Relaxed structures: Fm-3m LaSb(100) on Pm-3m SrTl(100)

4 cells of LaSb(100) on 5 of SrTl(100), with [01-1] along [012]; the film is strained by −2.5% and −2.5% in the plane and +0.6% along its normal. The learned potential PET-MAD placed the film on the substrate, for up to three pairs of terminations. DFT then relaxed up to 6 Å on each side of the interface, with the rest of the substrate held and the rest of the film rigid, and the same atoms of each slab alone.

The interface (16 La, 16 Sb, 15 Sr and 15 Tl atoms), relaxed in r2SCAN+rVV10:
62
Lattice="4.033 8.0661 0 -8.0661 4.033 0 0 0 38.4" pbc="T T F"
Tl -2.008 2.014 7.658
Tl -6.041 6.046 7.658
Tl -2.008 6.046 7.658
Tl 2.025 6.047 7.658
Tl -2.008 10.08 7.658
Sr -8.06 4.034 9.616
Sr -4.027 4.034 9.616
Sr 0.006 4.034 9.616
Sr -4.027 8.067 9.616
Sr 0.006 8.067 9.616
Tl -2.012 2.018 11.571
Tl -6.045 6.051 11.571
Tl -2.012 6.051 11.571
Tl 2.021 6.051 11.571
Tl -2.012 10.084 11.571
Sr -8.061 4.033 13.541
Sr -4.045 3.986 13.594
Sr 0.051 4.017 13.594
Sr -4.073 8.082 13.594
Sr 0.022 8.112 13.595
Tl -2.012 6.048 15.4
Tl -1.885 1.986 15.666
Tl -6.073 5.924 15.666
Tl 2.054 6.169 15.666
Tl -2.135 10.11 15.666
Sr -3.848 3.915 17.512
Sr 0.119 4.209 17.512
Sr -4.139 7.883 17.512
Sr -0.171 8.175 17.51
Sr -8.06 4.03 17.604
Sb -2.005 6.036 19.89
Sb -6.038 8.051 20.532
Sb 0.012 10.068 20.532
Sb -4.021 12.084 20.863
La -1.027 2.998 20.967
La -5.04 5.057 20.969
La 1.032 7.011 20.966
La -2.981 9.071 20.968
Sb -1 3.019 24.095
Sb -5.016 5.029 24.096
Sb 1.009 7.035 24.094
La -6.037 8.049 24.097
Sb -3.007 9.044 24.095
La 0.013 10.065 24.097
La -4.02 12.081 24.144
La -2.003 6.032 24.166
La -0.993 3.005 27.379
La -5.026 5.022 27.379
Sb -2.006 6.033 27.364
La 1.023 7.038 27.379
Sb -6.039 8.049 27.364
La -3.01 9.055 27.379
Sb 0.011 10.066 27.364
Sb -4.022 12.082 27.364
La -2.003 6.036 30.537
La -6.035 8.053 30.537
La 0.014 10.069 30.537
La -4.019 12.085 30.537
Sb -0.997 3.012 30.694
Sb -5.03 5.029 30.694
Sb 1.02 7.045 30.694
Sb -3.013 9.062 30.694

The strained slab of Fm-3m LaSb(100) alone (16 La and 16 Sb atoms), relaxed in r2SCAN+rVV10:
32
Lattice="4.033 8.0661 0 -8.0661 4.033 0 0 0 23.04" pbc="T T F"
Sb -2 6.027 6.57
Sb -6.032 8.043 6.57
Sb 0.017 10.06 6.57
Sb -4.016 12.076 6.57
La -0.992 3.002 6.669
La -5.025 5.018 6.669
La 1.025 7.035 6.669
La -3.008 9.051 6.669
Sb -0.992 2.996 9.888
Sb -5.026 5.013 9.888
La -2 6.021 9.857
Sb 1.024 7.029 9.888
La -6.034 8.037 9.857
Sb -3.009 9.046 9.888
La 0.016 10.054 9.857
La -4.017 12.07 9.857
La -0.989 2.986 13.165
La -5.022 5.002 13.165
Sb -2.001 6.013 13.151
La 1.028 7.019 13.165
Sb -6.034 8.029 13.151
La -3.005 9.035 13.165
Sb 0.015 10.046 13.151
Sb -4.018 12.062 13.151
La -1.998 6.016 16.324
La -6.031 8.033 16.324
La 0.019 10.049 16.324
La -4.015 12.066 16.324
Sb -0.992 2.992 16.481
Sb -5.026 5.009 16.481
Sb 1.024 7.025 16.481
Sb -3.009 9.042 16.481

The interface (16 La, 16 Sb, 15 Sr and 15 Tl atoms), relaxed in r2SCAN+rVV10:
62
Lattice="4.033 8.0661 0 -8.0661 4.033 0 0 0 35.84" pbc="T T F"
Sr -8.064 4.031 6.651
Sr -4.031 4.031 6.651
Sr 0.002 4.031 6.651
Sr -4.031 8.064 6.651
Sr 0.002 8.064 6.651
Tl -2.015 2.018 8.487
Tl -6.048 6.052 8.487
Tl -2.015 6.052 8.487
Tl 2.018 6.052 8.487
Tl -2.015 10.085 8.487
Sr 0 0 10.619
Sr -4.033 4.033 10.619
Sr 0 4.033 10.619
Sr -4.033 8.066 10.619
Sr 0 8.066 10.619
Tl -2.013 10.079 12.416
Tl -1.86 2.087 12.621
Tl -1.945 5.881 12.633
Tl 1.842 5.984 12.626
Tl -6.116 6.211 12.612
Sr -7.929 4.113 14.442
Sr -4.12 8.199 14.45
Sr -3.964 3.888 14.465
Sr -0.143 7.993 14.475
Sr -0.014 4.047 15.763
Tl -2.169 1.534 16.573
Tl -5.607 5.874 16.559
Tl -2.514 6.229 16.569
Tl 2.215 6.507 16.555
Tl -2.073 10.085 16.631
Sb -0.032 4.004 19.245
La -3.071 3.04 19.383
La -7.133 4.995 19.373
Sb -4.063 6.02 19.351
La -0.992 7.043 19.39
Sb 1.986 8.037 19.351
La -5.056 8.998 19.378
Sb -2.047 10.052 19.537
Sb -3.054 2.994 22.633
La -0.033 4.001 22.59
Sb -7.091 5.015 22.629
Sb -1.042 7.022 22.636
Sb -5.08 9.043 22.632
La -4.067 6.019 22.653
La 1.984 8.035 22.652
La -2.05 10.052 22.704
La -3.057 2.993 25.927
Sb -0.036 4.004 25.913
La -7.09 5.009 25.927
Sb -4.069 6.02 25.913
La -1.04 7.026 25.927
Sb 1.981 8.037 25.913
La -5.073 9.043 25.927
Sb -2.052 10.053 25.913
La -0.033 4.007 29.085
La -4.066 6.024 29.085
La 1.984 8.04 29.085
La -2.049 10.057 29.085
Sb -3.06 3 29.242
Sb -7.093 5.016 29.242
Sb -1.044 7.033 29.242
Sb -5.077 9.049 29.242
